Relaxed structures from a DFT study of the etch step (*O)SiF3 + H2S(g) → *OH + SiF3(SH)(g) (H2S breaking the last Si-O back bond; once the site has reacted with 2 HF) on α-cristobalite SiO2(101) with 4.9 single silanols per nm²

They can include metastable forms, forms that only their symmetry keeps from distorting, and reference structures, such as a clean host or a free molecule. Many lattices were held, and may come from another functional. Learned potentials proposed many of the starting structures, and made any amorphous part.

A slab (3 F, 19 H, 63 O, 1 S and 32 Si atoms), relaxed in r2SCAN+rVV10 with the first 40 atoms held:
118
Lattice="12.8567 0 0 -2.0524 12.6918 0 0 0 25" pbc="T T F"
H 7.08 2.814 6
H 3.353 5.987 6
H -0.375 9.16 6
H 8.755 12.333 6
H 1.73 0.184 6.474
H 10.859 3.357 6.474
H 7.132 6.53 6.474
H 3.405 9.703 6.474
O 5.86 1.102 7.332
O 2.133 4.275 7.332
O 11.262 7.448 7.332
O 7.535 10.621 7.332
Si 6.589 2.542 7.355
Si 2.862 5.715 7.355
Si -0.866 8.888 7.355
Si 8.264 12.061 7.355
Si 2.254 0.295 7.843
O 9.267 0.518 7.774
Si 11.383 3.467 7.843
O 5.539 3.691 7.774
Si 7.656 6.64 7.843
O 1.812 6.864 7.774
Si 3.929 9.813 7.843
O 10.941 10.037 7.774
O 0 2.816 7.898
O 9.129 5.989 7.898
O 5.402 9.162 7.898
O 1.675 12.335 7.898
Si 5.232 0.017 8.345
O 2.383 1.84 8.29
Si 1.505 3.19 8.345
O 11.512 5.013 8.29
Si 10.634 6.363 8.345
O 7.785 8.186 8.29
Si 6.907 9.536 8.345
O 4.058 11.358 8.29
O 7.806 2.577 8.414
O 4.078 5.75 8.414
O 0.351 8.923 8.414
O 9.481 12.096 8.414
Si 9.105 1.722 8.849
Si 1.647 8.064 8.848
Si 10.779 11.238 8.848
O 10.409 2.672 8.873
Si 5.373 4.893 8.853
O 6.681 5.843 8.865
O 2.954 9.018 8.865
O -0.773 12.19 8.865
O 5.289 0.606 9.849
O 1.556 3.883 9.799
O 10.693 7.007 9.821
O 6.944 10.123 9.85
O 5.151 4.311 10.34
O 1.406 7.49 10.332
O 10.549 10.675 10.341
O 8.919 1.148 10.368
H 5.458 11.926 11.007
O 0.201 2.176 11.191
O 9.135 5.473 11.247
Si 4.56 0.413 11.283
Si 0.918 3.628 11.252
Si 10.035 6.82 11.277
Si 6.297 9.919 11.323
O 1.709 11.692 11.255
O 5.518 8.515 11.435
O 3.546 1.652 11.514
O 5.248 11.152 11.547
O -0.147 4.784 11.607
O 9.076 8.078 11.583
Si 9.525 1.486 11.835
Si 1.943 7.672 11.847
Si 5.671 4.49 11.864
Si 11.095 10.879 11.851
O 10.975 0.829 12.039
O 7.155 3.849 11.994
O 3.403 7.003 11.959
O -0.322 10.167 12.001
O 9.617 3.062 12.157
O 2.079 9.237 12.245
O -1.568 12.445 12.208
Si 12.534 1.144 12.323
Si 8.652 4.362 12.306
O 5.786 6.044 12.283
Si 1.205 10.591 12.327
O 2.081 3.665 12.375
O 11.175 6.745 12.417
Si 4.897 7.394 12.438
O 7.471 9.989 12.437
O 5.615 0.485 12.509
H 4.144 12.405 12.593
Si 3.36 2.735 12.711
O 4.671 3.673 12.839
Si -0.344 5.897 12.78
O 0.901 6.929 12.829
Si 8.815 9.145 12.774
O 8.529 0.789 12.921
O 10.044 10.196 12.866
O -0.144 1.82 13.794
O 8.794 5.05 13.775
O 1.354 11.297 13.791
O 4.8 7.906 13.956
H 0.762 1.825 14.143
O 2.975 1.97 14.099
H -0.54 4.229 14.248
O -0.498 5.191 14.224
H 8.837 7.455 14.247
O 8.608 8.391 14.192
H 3.421 1.129 14.264
H 5.485 8.403 14.436
Si 8.274 0.87 14.486
H 8.57 4.505 14.536
H 1.349 10.719 14.559
F 7.926 2.343 14.931
F 5.044 12.621 14.913
F 9.541 0.429 15.301
H 7.247 10.456 15.424
S 6.501 9.602 16.135
H 5.56 10.526 16.377

A slab (3 F, 19 H, 63 O, 1 S and 32 Si atoms), relaxed in r2SCAN+rVV10 with the first 40 atoms held:
118
Lattice="12.8567 0 0 -2.0524 12.6918 0 0 0 25" pbc="T T F"
H 7.08 2.814 6
H 3.353 5.987 6
H -0.375 9.16 6
H 8.755 12.333 6
H 1.73 0.184 6.474
H 10.859 3.357 6.474
H 7.132 6.53 6.474
H 3.405 9.703 6.474
O 5.86 1.102 7.332
O 2.133 4.275 7.332
O 11.262 7.448 7.332
O 7.535 10.621 7.332
Si 6.589 2.542 7.355
Si 2.862 5.715 7.355
Si -0.866 8.888 7.355
Si 8.264 12.061 7.355
Si 2.254 0.295 7.843
O 9.267 0.518 7.774
Si 11.383 3.467 7.843
O 5.539 3.691 7.774
Si 7.656 6.64 7.843
O 1.812 6.864 7.774
Si 3.929 9.813 7.843
O 10.941 10.037 7.774
O 0 2.816 7.898
O 9.129 5.989 7.898
O 5.402 9.162 7.898
O 1.675 12.335 7.898
Si 5.232 0.017 8.345
O 2.383 1.84 8.29
Si 1.505 3.19 8.345
O 11.512 5.013 8.29
Si 10.634 6.363 8.345
O 7.785 8.186 8.29
Si 6.907 9.536 8.345
O 4.058 11.358 8.29
O 7.806 2.577 8.414
O 4.078 5.75 8.414
O 0.351 8.923 8.414
O 9.481 12.096 8.414
Si 9.112 1.725 8.848
Si 5.373 4.892 8.848
O 10.408 2.683 8.865
O 6.68 5.842 8.866
Si 1.65 8.064 8.853
O 2.952 9.029 8.866
Si 10.777 11.237 8.852
O -0.77 12.186 8.865
O 1.516 3.861 9.806
O 10.661 6.978 9.837
O 6.928 10.155 9.833
O 5.29 0.579 9.872
O 8.942 1.157 10.348
O 5.132 4.29 10.324
O 1.467 7.491 10.346
O 10.541 10.663 10.34
H 4.832 11.499 10.895
O 0.099 2.167 11.209
Si 0.839 3.609 11.243
Si 4.532 0.469 11.308
O 9.14 5.392 11.284
Si 10.001 6.766 11.292
O 5.552 8.426 11.272
Si 6.294 9.861 11.287
O 1.728 11.728 11.345
O 3.458 1.671 11.479
O -0.206 4.792 11.579
O 9.016 8.009 11.6
O 5.265 11.079 11.649
Si 9.427 1.403 11.88
Si 5.642 4.452 11.851
Si 1.944 7.689 11.883
Si 11.06 10.866 11.861
O 7.113 3.796 11.99
O -0.337 10.196 12.015
O 10.893 0.774 12.121
O 3.417 7.07 12.101
O -1.644 12.431 12.23
O 9.532 2.968 12.269
Si 8.613 4.294 12.345
O 5.783 6.003 12.261
O 2.05 9.257 12.273
Si 12.449 1.129 12.356
O 2.003 3.672 12.362
O 11.146 6.748 12.432
Si 4.968 7.393 12.393
O 7.433 9.944 12.422
Si 1.18 10.613 12.383
H 6.473 0.92 12.515
O 5.565 0.568 12.552
H 6.071 12.456 12.627
Si 3.284 2.746 12.696
O 8.311 0.702 12.827
O 4.613 3.662 12.814
Si -0.372 5.89 12.769
O 0.881 6.917 12.815
Si 8.771 9.099 12.774
O 10.022 10.121 12.854
O -0.169 1.817 13.812
O 8.713 5.018 13.801
O 5.136 8.027 13.873
O 1.319 11.289 13.853
H 4.077 11.498 13.94
H 0.749 1.802 14.132
O 2.867 2.029 14.088
H -0.479 4.212 14.243
O -0.531 5.174 14.207
H 6.034 8.148 14.209
O 8.452 8.36 14.184
H 8.857 7.497 14.335
H 3.46 1.405 14.527
H 8.628 4.465 14.582
H 1.351 10.724 14.628
F 6.755 1.664 15.143
S 4.64 11.233 15.138
F 4.579 0.639 15.841
Si 6.15 0.405 15.871
F 6.595 0.482 17.378

A slab (3 F, 19 H, 63 O, 1 S and 32 Si atoms), relaxed in r2SCAN+rVV10 with the first 40 atoms held:
118
Lattice="12.8567 0 0 -2.0524 12.6918 0 0 0 25" pbc="T T F"
H 7.08 2.814 6
H 3.353 5.987 6
H -0.375 9.16 6
H 8.755 12.333 6
H 1.73 0.184 6.474
H 10.859 3.357 6.474
H 7.132 6.53 6.474
H 3.405 9.703 6.474
O 5.86 1.102 7.332
O 2.133 4.275 7.332
O 11.262 7.448 7.332
O 7.535 10.621 7.332
Si 6.589 2.542 7.355
Si 2.862 5.715 7.355
Si -0.866 8.888 7.355
Si 8.264 12.061 7.355
Si 2.254 0.295 7.843
O 9.267 0.518 7.774
Si 11.383 3.467 7.843
O 5.539 3.691 7.774
Si 7.656 6.64 7.843
O 1.812 6.864 7.774
Si 3.929 9.813 7.843
O 10.941 10.037 7.774
O 0 2.816 7.898
O 9.129 5.989 7.898
O 5.402 9.162 7.898
O 1.675 12.335 7.898
Si 5.232 0.017 8.345
O 2.383 1.84 8.29
Si 1.505 3.19 8.345
O 11.512 5.013 8.29
Si 10.634 6.363 8.345
O 7.785 8.186 8.29
Si 6.907 9.536 8.345
O 4.058 11.358 8.29
O 7.806 2.577 8.414
O 4.078 5.75 8.414
O 0.351 8.923 8.414
O 9.481 12.096 8.414
Si 9.106 1.719 8.849
O 10.408 2.672 8.868
Si 5.378 4.891 8.853
O 6.678 5.85 8.862
Si 1.651 8.066 8.856
O 2.955 9.02 8.864
Si 10.776 11.237 8.851
O -0.775 12.19 8.863
O 1.542 3.875 9.804
O 10.666 7.051 9.803
O 6.944 10.154 9.831
O 5.266 0.606 9.85
O 5.202 4.294 10.342
O 10.524 10.678 10.342
O 8.923 1.124 10.358
O 1.462 7.504 10.36
H 5.456 12.031 10.94
O 0.119 2.226 11.222
O 9.059 5.548 11.203
Si 9.954 6.894 11.236
O 1.598 11.739 11.227
Si 4.511 0.424 11.275
Si 0.88 3.655 11.253
O 5.407 8.603 11.349
Si 6.222 9.994 11.267
O 5.191 11.244 11.438
O 3.551 1.707 11.512
O -0.154 4.856 11.571
O 9.001 8.154 11.552
Si 9.487 1.535 11.83
Si 5.674 4.538 11.874
Si 1.905 7.744 11.903
Si 11.03 10.905 11.864
O 9.633 3.129 11.989
O -0.393 10.2 12.047
O 10.914 0.861 12.127
O 7.159 3.953 12.132
O 5.761 6.12 12.189
O 3.366 7.121 12.183
O -1.635 12.476 12.195
Si 8.693 4.415 12.299
O 2.01 9.314 12.269
Si 12.481 1.178 12.359
O 2.039 3.691 12.383
O 11.101 6.824 12.375
Si 4.919 7.478 12.418
O 7.364 10.058 12.408
Si 1.125 10.669 12.358
O 5.566 0.425 12.506
H 4.102 12.342 12.501
Si 3.344 2.783 12.709
Si -0.427 5.966 12.722
Si 8.702 9.214 12.745
O 4.628 3.761 12.831
O 0.833 6.971 12.843
O 8.418 0.95 12.895
O 9.955 10.228 12.869
O -0.122 1.835 13.824
O 8.976 4.967 13.801
O 1.265 11.382 13.804
O 5.133 8.03 13.932
H 0.792 1.794 14.147
O 2.973 2.011 14.094
H 9.902 4.968 14.09
O -0.808 5.224 14.124
O 8.343 8.44 14.131
H 3.398 1.156 14.246
H 6.045 8.167 14.224
H -0.376 4.386 14.325
Si 7.921 0.964 14.407
H 8.823 7.634 14.35
H 1.725 10.879 14.511
F 6.895 2.108 14.698
F 5.198 12.274 14.749
H 3.689 9.043 15.138
F 9.134 1.154 15.386
S 2.968 9.776 16.012
H 3.87 10.769 15.995

A slab (3 F, 19 H, 63 O, 1 S and 32 Si atoms), relaxed in r2SCAN+rVV10 with the first 40 atoms held:
118
Lattice="12.8567 0 0 -2.0524 12.6918 0 0 0 25" pbc="T T F"
H 7.08 2.814 6
H 3.353 5.987 6
H -0.375 9.16 6
H 8.755 12.333 6
H 1.73 0.184 6.474
H 10.859 3.357 6.474
H 7.132 6.53 6.474
H 3.405 9.703 6.474
O 5.86 1.102 7.332
O 2.133 4.275 7.332
O 11.262 7.448 7.332
O 7.535 10.621 7.332
Si 6.589 2.542 7.355
Si 2.862 5.715 7.355
Si -0.866 8.888 7.355
Si 8.264 12.061 7.355
Si 2.254 0.295 7.843
O 9.267 0.518 7.774
Si 11.383 3.467 7.843
O 5.539 3.691 7.774
Si 7.656 6.64 7.843
O 1.812 6.864 7.774
Si 3.929 9.813 7.843
O 10.941 10.037 7.774
O 0 2.816 7.898
O 9.129 5.989 7.898
O 5.402 9.162 7.898
O 1.675 12.335 7.898
Si 5.232 0.017 8.345
O 2.383 1.84 8.29
Si 1.505 3.19 8.345
O 11.512 5.013 8.29
Si 10.634 6.363 8.345
O 7.785 8.186 8.29
Si 6.907 9.536 8.345
O 4.058 11.358 8.29
O 7.806 2.577 8.414
O 4.078 5.75 8.414
O 0.351 8.923 8.414
O 9.481 12.096 8.414
Si 9.105 1.719 8.849
Si 10.777 11.237 8.85
O 10.408 2.671 8.87
Si 5.378 4.891 8.854
O 6.678 5.85 8.863
Si 1.651 8.066 8.855
O 2.955 9.021 8.864
O -0.775 12.19 8.863
O 1.548 3.886 9.799
O 10.649 7.042 9.809
O 6.943 10.158 9.828
O 5.274 0.6 9.852
O 5.204 4.294 10.344
O 10.529 10.669 10.338
O 8.911 1.121 10.355
O 1.463 7.503 10.359
H 5.372 11.981 10.887
O 0.172 2.208 11.21
O 9.094 5.493 11.22
Si 9.951 6.864 11.248
O 1.618 11.731 11.239
Si 4.511 0.43 11.276
Si 0.897 3.654 11.251
O 5.433 8.572 11.34
Si 6.217 9.981 11.259
O 5.161 11.209 11.431
O 3.53 1.704 11.488
O -0.156 4.837 11.578
O 8.981 8.111 11.579
Si 9.512 1.477 11.824
Si 5.678 4.522 11.879
Si 1.914 7.733 11.9
Si 11.046 10.883 11.857
O 10.966 0.834 12.047
O -0.376 10.175 12.034
O 9.613 3.063 12.054
O 7.16 3.932 12.138
O 5.766 6.1 12.21
O 3.376 7.108 12.173
O -1.595 12.45 12.194
Si 12.521 1.155 12.334
Si 8.697 4.374 12.326
O 2.025 9.3 12.276
O 2.052 3.702 12.384
O 11.111 6.816 12.376
Si 4.928 7.463 12.417
O 7.365 10.064 12.396
Si 1.138 10.654 12.358
O 5.547 0.493 12.518
H 4.1 12.432 12.591
Si 3.343 2.77 12.699
Si -0.42 5.955 12.724
Si 8.697 9.208 12.745
O 4.636 3.735 12.832
O 0.845 6.956 12.839
O 8.529 0.787 12.915
O 9.966 10.204 12.853
O -0.124 1.808 13.808
O 8.967 4.955 13.818
O 1.27 11.366 13.807
O 5.13 8.033 13.926
H 0.785 1.768 14.148
O 2.967 1.985 14.077
H 9.89 4.953 14.116
O -0.794 5.223 14.133
O 8.323 8.465 14.145
H 3.383 1.122 14.212
H 6.041 8.182 14.218
Si 8.53 0.096 14.349
H -0.347 4.395 14.342
H 8.805 7.666 14.385
F 5.346 11.695 14.41
H 1.695 10.848 14.523
F 7.845 12.099 14.684
H 3.682 9.053 15.144
F 8.227 1.142 15.475
S 2.909 9.706 16.036
H 3.774 10.728 16.109

A slab (3 F, 19 H, 63 O, 1 S and 32 Si atoms), relaxed in r2SCAN+rVV10 with the first 40 atoms held:
118
Lattice="12.8567 0 0 -2.0524 12.6918 0 0 0 25" pbc="T T F"
H 7.08 2.814 6
H 3.353 5.987 6
H -0.375 9.16 6
H 8.755 12.333 6
H 1.73 0.184 6.474
H 10.859 3.357 6.474
H 7.132 6.53 6.474
H 3.405 9.703 6.474
O 5.86 1.102 7.332
O 2.133 4.275 7.332
O 11.262 7.448 7.332
O 7.535 10.621 7.332
Si 6.589 2.542 7.355
Si 2.862 5.715 7.355
Si -0.866 8.888 7.355
Si 8.264 12.061 7.355
Si 2.254 0.295 7.843
O 9.267 0.518 7.774
Si 11.383 3.467 7.843
O 5.539 3.691 7.774
Si 7.656 6.64 7.843
O 1.812 6.864 7.774
Si 3.929 9.813 7.843
O 10.941 10.037 7.774
O 0 2.816 7.898
O 9.129 5.989 7.898
O 5.402 9.162 7.898
O 1.675 12.335 7.898
Si 5.232 0.017 8.345
O 2.383 1.84 8.29
Si 1.505 3.19 8.345
O 11.512 5.013 8.29
Si 10.634 6.363 8.345
O 7.785 8.186 8.29
Si 6.907 9.536 8.345
O 4.058 11.358 8.29
O 7.806 2.577 8.414
O 4.078 5.75 8.414
O 0.351 8.923 8.414
O 9.481 12.096 8.414
Si 9.107 1.719 8.844
Si 10.778 11.238 8.85
O 10.407 2.675 8.867
Si 5.378 4.891 8.854
O 6.682 5.843 8.865
Si 1.652 8.067 8.858
O 2.957 9.018 8.865
O -0.773 12.19 8.866
O 5.262 0.642 9.832
O 1.551 3.87 9.806
O 10.654 7.014 9.821
O 6.896 10.161 9.831
O 8.937 1.127 10.347
O 5.194 4.293 10.348
O 10.545 10.676 10.344
O 1.458 7.52 10.368
O 0.154 2.177 11.204
Si 0.896 3.615 11.25
Si 4.55 0.394 11.257
O 9.086 5.48 11.257
Si 9.971 6.838 11.268
O 5.654 8.347 11.286
Si 6.223 9.872 11.276
O 1.775 11.647 11.272
O 3.464 1.58 11.489
O -0.157 4.788 11.586
O 9.022 8.095 11.6
O 4.965 10.818 11.596
Si 9.525 1.461 11.81
Si 5.676 4.427 11.889
Si 1.941 7.695 11.907
Si 11.083 10.884 11.857
H 5.014 11.731 11.901
O -0.325 10.202 12.01
O 10.956 0.793 12.096
O 9.653 3.046 12.057
O 7.171 3.824 12.098
O 3.423 7.087 12.102
O -1.581 12.448 12.219
Si 12.514 1.14 12.35
Si 8.695 4.328 12.325
O 5.67 0.461 12.448
O 2.065 3.644 12.375
O 5.743 5.96 12.358
O 11.139 6.778 12.388
Si 4.98 7.385 12.404
O 2.026 9.238 12.375
O 7.416 10.063 12.363
Si 1.193 10.622 12.391
H 6.186 1.274 12.51
Si 3.312 2.66 12.692
Si -0.398 5.906 12.737
Si 8.732 9.211 12.742
O 4.672 3.537 12.803
O 0.892 6.875 12.836
O 8.466 0.803 12.868
O 10.018 10.19 12.86
O -0.121 1.821 13.81
O 8.908 4.859 13.844
O 1.269 11.385 13.82
O 5.128 8.044 13.884
H 0.788 1.773 14.15
O 2.923 1.887 14.073
O -0.773 5.175 14.145
H 3.233 0.973 14.168
H 9.826 4.89 14.152
H 6.029 8.212 14.196
O 8.349 8.501 14.158
H -0.371 4.317 14.324
Si 8.363 0.512 14.437
H 8.883 7.762 14.464
H 1.807 10.958 14.525
F 6.023 11.685 14.702
F 7.173 1.332 15.046
H 3.812 9.232 15.052
F 9.683 0.911 15.179
H 4.083 10.984 15.827
S 3.184 9.999 15.968

A slab (3 F, 19 H, 63 O, 1 S and 32 Si atoms), relaxed in r2SCAN+rVV10 with the first 40 atoms held:
118
Lattice="12.8567 0 0 -2.0524 12.6918 0 0 0 25" pbc="T T F"
H 7.08 2.814 6
H 3.353 5.987 6
H -0.375 9.16 6
H 8.755 12.333 6
H 1.73 0.184 6.474
H 10.859 3.357 6.474
H 7.132 6.53 6.474
H 3.405 9.703 6.474
O 5.86 1.102 7.332
O 2.133 4.275 7.332
O 11.262 7.448 7.332
O 7.535 10.621 7.332
Si 6.589 2.542 7.355
Si 2.862 5.715 7.355
Si -0.866 8.888 7.355
Si 8.264 12.061 7.355
Si 2.254 0.295 7.843
O 9.267 0.518 7.774
Si 11.383 3.467 7.843
O 5.539 3.691 7.774
Si 7.656 6.64 7.843
O 1.812 6.864 7.774
Si 3.929 9.813 7.843
O 10.941 10.037 7.774
O 0 2.816 7.898
O 9.129 5.989 7.898
O 5.402 9.162 7.898
O 1.675 12.335 7.898
Si 5.232 0.017 8.345
O 2.383 1.84 8.29
Si 1.505 3.19 8.345
O 11.512 5.013 8.29
Si 10.634 6.363 8.345
O 7.785 8.186 8.29
Si 6.907 9.536 8.345
O 4.058 11.358 8.29
O 7.806 2.577 8.414
O 4.078 5.75 8.414
O 0.351 8.923 8.414
O 9.481 12.096 8.414
Si 9.104 1.72 8.849
O 10.408 2.671 8.871
Si 5.378 4.891 8.854
O 6.678 5.85 8.862
Si 1.651 8.066 8.855
O 2.955 9.02 8.864
Si 10.777 11.237 8.85
O -0.775 12.19 8.864
O 1.552 3.887 9.798
O 10.653 7.043 9.808
O 6.944 10.155 9.829
O 5.273 0.599 9.853
O 5.205 4.293 10.343
O 10.529 10.673 10.341
O 8.907 1.127 10.357
O 1.459 7.502 10.357
H 5.382 11.982 10.89
O 0.182 2.197 11.201
Si 0.901 3.647 11.248
O 9.096 5.487 11.208
Si 9.953 6.859 11.245
O 1.624 11.723 11.239
Si 4.513 0.424 11.277
O 5.43 8.572 11.343
Si 6.218 9.978 11.261
O 5.168 11.211 11.435
O 3.529 1.696 11.491
O -0.16 4.824 11.573
O 8.98 8.103 11.576
Si 9.511 1.48 11.825
Si 5.677 4.522 11.879
Si 1.909 7.725 11.9
Si 11.045 10.88 11.862
O 10.966 0.838 12.039
O -0.376 10.176 12.036
O 9.612 3.066 12.066
O 7.16 3.934 12.139
O 5.763 6.1 12.211
O 3.372 7.1 12.166
O -1.601 12.446 12.209
Si 12.52 1.155 12.33
Si 8.696 4.378 12.323
O 2.019 9.291 12.284
O 2.052 3.698 12.382
O 11.11 6.806 12.375
Si 4.921 7.461 12.416
O 7.368 10.057 12.398
Si 1.139 10.65 12.361
O 5.552 0.492 12.517
H 4.109 12.433 12.584
Si 3.343 2.765 12.7
Si -0.423 5.941 12.721
Si 8.697 9.195 12.746
O 4.636 3.73 12.831
O 0.841 6.943 12.836
O 8.532 0.786 12.918
O 9.965 10.193 12.854
O -0.13 1.827 13.798
O 8.965 4.977 13.81
O 1.27 11.365 13.807
O 5.111 8.03 13.927
H 0.776 1.784 14.144
O 2.963 1.985 14.079
H 9.887 4.969 14.111
O -0.796 5.201 14.127
O 8.329 8.443 14.142
H 3.38 1.123 14.222
H 6.018 8.187 14.227
H -0.383 4.347 14.304
H 8.766 7.607 14.339
Si 8.541 0.093 14.351
F 5.358 11.691 14.413
H 1.7 10.851 14.524
F 7.857 12.097 14.679
H 3.622 8.991 15.161
F 8.238 1.135 15.481
S 2.903 9.72 16.039
H 3.814 10.704 16.025

A slab (18 H, 63 O and 31 Si atoms), relaxed in r2SCAN+rVV10 with the first 40 atoms held:
112
Lattice="12.8567 0 0 -2.0524 12.6918 0 0 0 25" pbc="T T F"
H 7.08 2.814 6
H 3.353 5.987 6
H -0.375 9.16 6
H 8.755 12.333 6
H 1.73 0.184 6.474
H 10.859 3.357 6.474
H 7.132 6.53 6.474
H 3.405 9.703 6.474
O 5.86 1.102 7.332
O 2.133 4.275 7.332
O 11.262 7.448 7.332
O 7.535 10.621 7.332
Si 6.589 2.542 7.355
Si 2.862 5.715 7.355
Si -0.866 8.888 7.355
Si 8.264 12.061 7.355
Si 2.254 0.295 7.843
O 9.267 0.518 7.774
Si 11.383 3.467 7.843
O 5.539 3.691 7.774
Si 7.656 6.64 7.843
O 1.812 6.864 7.774
Si 3.929 9.813 7.843
O 10.941 10.037 7.774
O 0 2.816 7.898
O 9.129 5.989 7.898
O 5.402 9.162 7.898
O 1.675 12.335 7.898
Si 5.232 0.017 8.345
O 2.383 1.84 8.29
Si 1.505 3.19 8.345
O 11.512 5.013 8.29
Si 10.634 6.363 8.345
O 7.785 8.186 8.29
Si 6.907 9.536 8.345
O 4.058 11.358 8.29
O 7.806 2.577 8.414
O 4.078 5.75 8.414
O 0.351 8.923 8.414
O 9.481 12.096 8.414
Si 5.374 4.892 8.847
Si 9.11 1.724 8.851
O 10.409 2.68 8.864
O 6.68 5.844 8.866
Si 1.651 8.065 8.854
O 2.953 9.029 8.867
Si 10.777 11.237 8.851
O -0.77 12.185 8.865
O 1.519 3.846 9.816
O 10.663 6.982 9.835
O 6.928 10.152 9.834
O 5.308 0.582 9.866
O 5.134 4.288 10.32
O 10.537 10.667 10.34
O 8.933 1.166 10.354
O 1.464 7.503 10.351
H 4.818 11.508 10.896
O 0.061 2.178 11.217
Si 4.537 0.497 11.293
Si 0.831 3.605 11.251
O 9.13 5.397 11.27
Si 9.994 6.77 11.285
O 5.533 8.455 11.292
Si 6.291 9.882 11.293
O 1.736 11.752 11.343
O 3.44 1.689 11.416
O -0.195 4.808 11.574
O 9.01 8.013 11.591
O 5.285 11.119 11.646
Si 9.396 1.412 11.892
Si 5.624 4.467 11.851
Si 1.932 7.712 11.891
Si 11.055 10.875 11.86
O 7.098 3.819 12.015
O -0.335 10.226 12.011
O 10.86 0.78 12.142
O 3.402 7.09 12.117
O 5.765 6.021 12.248
O -1.669 12.442 12.231
O 9.51 2.978 12.286
Si 8.602 4.313 12.345
O 2.038 9.278 12.284
Si 12.417 1.135 12.362
O 1.978 3.64 12.393
O 11.135 6.748 12.428
Si 4.955 7.412 12.404
O 7.436 9.954 12.425
Si 1.183 10.644 12.382
O 5.519 0.669 12.554
H 6.464 0.902 12.561
H 6.013 12.479 12.614
Si 3.282 2.724 12.667
O 8.275 0.717 12.839
O 4.58 3.683 12.802
Si -0.376 5.901 12.766
O 0.866 6.94 12.823
Si 8.771 9.101 12.768
O 10.026 10.119 12.854
O -0.196 1.817 13.823
O 8.722 5.06 13.79
O 5.132 8.019 13.893
O 1.294 11.327 13.857
O 2.933 1.921 14.041
H 0.723 1.8 14.135
H 3.426 1.109 14.217
H -0.51 4.209 14.217
O -0.53 5.173 14.2
H 6.032 8.163 14.212
O 8.461 8.351 14.176
H 8.825 7.464 14.29
H 8.7 4.519 14.584
H 1.299 10.744 14.62

A free molecule (3 F, 1 H, 1 S and 1 Si atoms), relaxed in r2SCAN+rVV10:
6
pbc="F F F"
Si -0.44 -0.107 -0.13
F -0.857 -0.923 1.148
F -1.087 -0.788 -1.389
F -1.07 1.323 0.045
S 1.624 -0.058 -0.427
H 1.83 0.553 0.752
